Relaxed structures: I4/mmm VNi3(001) on R-3m CdCN2(01-12)

3 cells of VNi3(001) on 2 of CdCN2(01-12), with [100] along [2-1-10]; the film is strained by +1.4% and +0.9% in the plane and −1.1% along its normal. The learned potential PET-MAD placed the film on the substrate, for up to three pairs of terminations. DFT then relaxed up to 6 Å on each side of the interface, with the rest of the substrate held and the rest of the film rigid, and the same atoms of each slab alone.

The interface (14 C, 14 Cd, 28 N, 36 Ni and 12 V atoms), relaxed in r2SCAN+rVV10:
104
Lattice="3.5329 0 0 0 10.5452 0 0 0 46.08" pbc="T T F"
N 1.77 1.879 7.093
N 1.77 7.151 7.093
C 1.769 0.704 7.405
C 1.769 5.977 7.405
Cd 0.003 3.27 7.492
Cd 0.003 8.543 7.492
N 1.769 4.783 7.742
N 1.769 10.055 7.742
N 3.532 3.132 9.844
N 3.532 8.405 9.844
Cd 1.765 4.621 10.181
Cd 1.765 9.894 10.181
C 0 1.978 10.252
C 0 7.251 10.252
N 0.001 0.822 10.659
N 0.001 6.094 10.659
N 1.766 4.309 12.541
N 1.766 9.581 12.541
Cd 0 0.538 13.017
C 1.766 3.175 13.017
Cd 0 5.811 13.017
C 1.766 8.447 13.017
N 1.766 2.04 13.493
N 1.766 7.313 13.493
N 0 0.22 15.363
N 0 5.492 15.363
Cd 1.766 1.722 15.839
C 0 4.358 15.839
Cd 1.766 6.994 15.839
C 0 9.631 15.839
N 0 3.224 16.314
N 0 8.496 16.314
N 1.766 1.403 18.184
N 1.766 6.676 18.184
C 1.766 0.269 18.66
Cd 0 2.905 18.66
C 1.766 5.542 18.66
Cd 0 8.178 18.66
N 1.766 4.407 19.136
N 1.766 9.68 19.136
N 0 7.74 20.962
N 0 2.689 21.069
Cd 1.767 9.424 21.345
C 0.001 1.525 21.495
C 0 6.662 21.531
Cd 1.767 4.111 21.556
N 0.001 0.379 21.906
N 0 5.561 22.112
N 1.767 9.096 23.477
C 1.767 8.014 24.03
Cd 0.001 10.39 24.363
Cd 0.001 5.31 24.451
N 1.767 3.712 24.626
N 1.767 6.962 24.653
N 1.767 1.265 25.067
C 1.767 2.579 25.305
V 1.768 4.082 26.63
V 1.768 0.305 26.738
Ni 0.001 2.18 26.68
V 1.767 7.335 26.659
Ni 0.001 9.144 26.816
Ni 0.001 5.677 26.981
Ni 1.768 2.131 28.442
Ni 0.001 0.38 28.465
Ni 0.001 3.861 28.498
Ni 0.001 7.436 28.535
Ni 1.768 9.129 28.511
Ni 1.767 5.675 28.584
Ni 1.768 0.382 30.231
V 0.001 2.128 30.225
Ni 1.768 3.868 30.236
V 0.001 5.639 30.271
Ni 1.768 7.422 30.278
V 0.001 9.177 30.263
Ni 0.001 0.377 31.999
Ni 1.768 2.134 31.999
Ni 0.001 3.892 31.999
Ni 1.768 5.649 31.999
Ni 0.001 7.407 31.999
Ni 1.768 9.164 31.999
V 1.768 0.377 33.757
Ni 0.001 2.134 33.757
V 1.768 3.892 33.757
Ni 0.001 5.649 33.757
V 1.768 7.407 33.757
Ni 0.001 9.164 33.757
Ni 0.002 0.376 35.493
Ni 1.768 2.133 35.491
Ni 0.002 3.891 35.493
Ni 1.768 5.648 35.491
Ni 0.002 7.406 35.493
Ni 1.768 9.163 35.491
Ni 1.767 0.376 37.263
V 0.002 2.135 37.27
Ni 1.767 3.891 37.263
V 0.002 5.65 37.27
Ni 1.767 7.406 37.263
V 0.002 9.165 37.27
Ni 0.002 0.376 38.89
Ni 1.77 2.134 38.892
Ni 0.002 3.891 38.89
Ni 1.77 5.649 38.892
Ni 0.002 7.406 38.89
Ni 1.77 9.164 38.892

The strained slab of I4/mmm VNi3(001) alone (36 Ni and 12 V atoms), relaxed in r2SCAN+rVV10:
48
Lattice="3.5329 0 0 0 10.5452 0 0 0 25.6" pbc="T T F"
V 1.759 0.629 6.712
V 1.759 4.144 6.712
V 1.758 7.658 6.712
Ni 3.525 2.387 6.799
Ni 3.524 5.902 6.799
Ni 3.524 9.417 6.798
Ni 3.524 0.629 8.464
Ni 1.758 2.387 8.46
Ni 3.524 4.144 8.464
Ni 1.758 5.902 8.461
Ni 3.524 7.66 8.464
Ni 1.758 9.417 8.46
Ni 1.758 0.629 10.222
V 3.524 2.387 10.246
Ni 1.758 4.144 10.223
V 3.524 5.902 10.246
Ni 1.758 7.66 10.222
V 3.524 9.417 10.245
Ni 3.524 0.629 11.974
Ni 1.758 2.387 11.974
Ni 3.524 4.144 11.974
Ni 1.758 5.902 11.974
Ni 3.524 7.659 11.974
Ni 1.758 9.417 11.974
V 1.758 0.629 13.732
Ni 3.524 2.387 13.732
V 1.758 4.144 13.732
Ni 3.524 5.902 13.732
V 1.758 7.659 13.732
Ni 3.524 9.417 13.732
Ni 3.525 0.628 15.468
Ni 1.759 2.386 15.467
Ni 3.525 4.144 15.468
Ni 1.759 5.901 15.467
Ni 3.525 7.659 15.468
Ni 1.759 9.416 15.467
Ni 1.758 0.629 17.239
V 3.526 2.387 17.245
Ni 1.758 4.144 17.239
V 3.526 5.902 17.245
Ni 1.758 7.659 17.239
V 3.526 9.417 17.245
Ni 3.526 0.629 18.866
Ni 1.76 2.387 18.867
Ni 3.526 4.144 18.866
Ni 1.76 5.902 18.867
Ni 3.526 7.659 18.866
Ni 1.76 9.417 18.867

The interface (14 C, 14 Cd, 28 N, 36 Ni and 12 V atoms), relaxed in r2SCAN+rVV10:
104
Lattice="3.5329 0 0 0 10.5452 0 0 0 44.8" pbc="T T F"
N 1.77 1.879 6.524
N 1.77 7.151 6.524
C 1.769 0.704 6.836
C 1.769 5.977 6.836
Cd 0.003 3.27 6.923
Cd 0.003 8.543 6.923
N 1.769 4.783 7.173
N 1.769 10.055 7.173
N 3.532 3.132 9.275
N 3.532 8.405 9.275
Cd 1.765 4.621 9.612
Cd 1.765 9.894 9.612
C 0 1.978 9.683
C 0 7.251 9.683
N 0.001 0.822 10.09
N 0.001 6.094 10.09
N 1.766 4.309 11.972
N 1.766 9.581 11.972
Cd 0 0.538 12.448
C 1.766 3.175 12.448
Cd 0 5.811 12.448
C 1.766 8.447 12.448
N 1.766 2.04 12.924
N 1.766 7.313 12.924
N 0 0.22 14.794
N 0 5.492 14.794
Cd 1.766 1.722 15.27
C 0 4.358 15.27
Cd 1.766 6.994 15.27
C 0 9.631 15.27
N 0 3.224 15.745
N 0 8.496 15.745
N 1.766 1.403 17.615
N 1.766 6.676 17.615
C 1.766 0.269 18.091
Cd 0 2.905 18.091
C 1.766 5.542 18.091
Cd 0 8.178 18.091
N 1.766 4.407 18.567
N 1.766 9.68 18.567
N 0.019 2.579 20.4
N 3.518 7.826 20.416
C 3.524 1.472 20.928
Cd 1.787 4.114 20.873
Cd 1.749 9.37 20.862
C 0.014 6.733 20.973
N 3.498 0.358 21.451
N 0.04 5.629 21.522
N 1.851 3.618 23.084
N 1.693 8.97 23.095
C 1.816 2.578 23.721
Cd 3.529 5.101 23.828
C 1.741 7.944 23.77
Cd 3.526 10.418 23.75
N 1.747 1.549 24.405
N 1.83 6.922 24.454
Ni 2.601 0.751 26.045
Ni 0.912 2.502 26.144
Ni 0.958 6.029 26.085
Ni 2.633 7.82 26.134
Ni 2.739 4.259 26.215
Ni 0.874 9.568 26.193
V 0.883 0.768 27.816
Ni 2.691 2.484 27.81
V 0.916 4.279 27.793
Ni 2.714 6.061 27.807
V 0.899 7.79 27.824
Ni 2.65 9.569 27.785
Ni 2.678 0.762 29.588
Ni 0.922 2.52 29.584
Ni 2.691 4.278 29.573
Ni 0.929 6.036 29.582
Ni 2.684 7.798 29.583
Ni 0.907 9.551 29.573
Ni 0.916 0.763 31.316
V 2.682 2.521 31.316
Ni 0.916 4.279 31.316
V 2.682 6.036 31.316
Ni 0.916 7.794 31.316
V 2.682 9.551 31.316
Ni 2.682 0.763 33.074
Ni 0.916 2.521 33.074
Ni 2.682 4.279 33.074
Ni 0.916 6.036 33.074
Ni 2.682 7.794 33.074
Ni 0.916 9.551 33.074
V 0.913 0.765 34.805
Ni 2.683 2.522 34.823
V 0.913 4.28 34.805
Ni 2.683 6.038 34.823
V 0.913 7.795 34.805
Ni 2.683 9.553 34.823
Ni 2.683 0.763 36.587
Ni 0.916 2.52 36.585
Ni 2.683 4.279 36.587
Ni 0.916 6.035 36.585
Ni 2.683 7.794 36.587
Ni 0.916 9.55 36.585
Ni 0.915 0.764 38.276
V 2.684 2.523 38.315
Ni 0.915 4.28 38.276
V 2.684 6.038 38.315
Ni 0.915 7.795 38.276
V 2.684 9.553 38.315

The strained slab of I4/mmm VNi3(001) alone (36 Ni and 12 V atoms), relaxed in r2SCAN+rVV10:
48
Lattice="3.5329 0 0 0 10.5452 0 0 0 25.6" pbc="T T F"
Ni 2.685 0.765 6.729
Ni 0.918 2.522 6.731
Ni 2.685 4.28 6.729
Ni 0.918 6.037 6.731
Ni 2.685 7.795 6.729
Ni 0.918 9.553 6.731
Ni 2.685 2.522 8.34
Ni 2.685 6.037 8.34
Ni 2.685 9.552 8.34
V 0.918 0.765 8.37
V 0.918 4.28 8.37
V 0.918 7.795 8.37
Ni 2.685 0.765 10.134
Ni 0.918 2.523 10.132
Ni 2.685 4.28 10.134
Ni 0.918 6.038 10.132
Ni 2.685 7.795 10.135
Ni 0.918 9.553 10.132
Ni 0.918 0.765 11.868
V 2.684 2.523 11.868
Ni 0.918 4.28 11.868
V 2.684 6.038 11.868
Ni 0.918 7.795 11.868
V 2.684 9.553 11.868
Ni 2.684 0.765 13.625
Ni 0.918 2.523 13.625
Ni 2.684 4.28 13.625
Ni 0.918 6.038 13.625
Ni 2.684 7.795 13.625
Ni 0.918 9.553 13.625
V 0.916 0.766 15.356
Ni 2.686 2.524 15.375
V 0.916 4.281 15.356
Ni 2.686 6.039 15.375
V 0.916 7.796 15.356
Ni 2.686 9.554 15.375
Ni 2.685 0.765 17.139
Ni 0.918 2.522 17.136
Ni 2.685 4.28 17.139
Ni 0.918 6.037 17.136
Ni 2.685 7.795 17.139
Ni 0.918 9.552 17.136
Ni 0.918 0.766 18.828
Ni 0.918 4.281 18.828
Ni 0.918 7.796 18.828
V 2.686 2.524 18.867
V 2.686 6.039 18.867
V 2.686 9.555 18.867
